Relaxed structures: Fm-3m Ir(111) on P63/mmc Ru(0001)

1 cell of Ir(111) on 1 of Ru(0001), with [01-1] along [11-20]; the film is strained by −0.4% and −0.4% in the plane and +0.4% along its normal. The learned potential PET-MAD placed the film on the substrate, for up to three pairs of terminations. DFT then relaxed up to 6 Å on each side of the interface, with the rest of the substrate held and the rest of the film rigid, and the same atoms of each slab alone.

The interface (Ir6Ru6), relaxed in r2SCAN+rVV10:
12
Lattice="2.6992 0 0 -1.3496 2.3375 0 0 0 38.4" pbc="T T F"
Ru 0.001 1.557 7.302
Ru 1.35 0.779 9.354
Ru -0.001 1.557 11.506
Ru 1.332 0.787 13.633
Ru 0.004 1.554 15.757
Ru 1.355 0.773 17.856
Ir 0.014 1.547 20.024
Ir 2.685 0.006 22.284
Ir 1.342 0.78 24.491
Ir -0.02 1.566 26.713
Ir 2.682 0.009 28.918
Ir 1.333 0.789 31.086

The strained slab of Fm-3m Ir(111) alone (Ir6), relaxed in r2SCAN+rVV10:
6
Lattice="2.6992 0 0 -1.3496 2.3375 0 0 0 24" pbc="T T F"
Ir 0.011 1.548 6.511
Ir 2.69 0.001 8.683
Ir 1.335 0.784 10.89
Ir -0.007 1.558 13.121
Ir 2.694 0.001 15.325
Ir 1.346 0.781 17.493
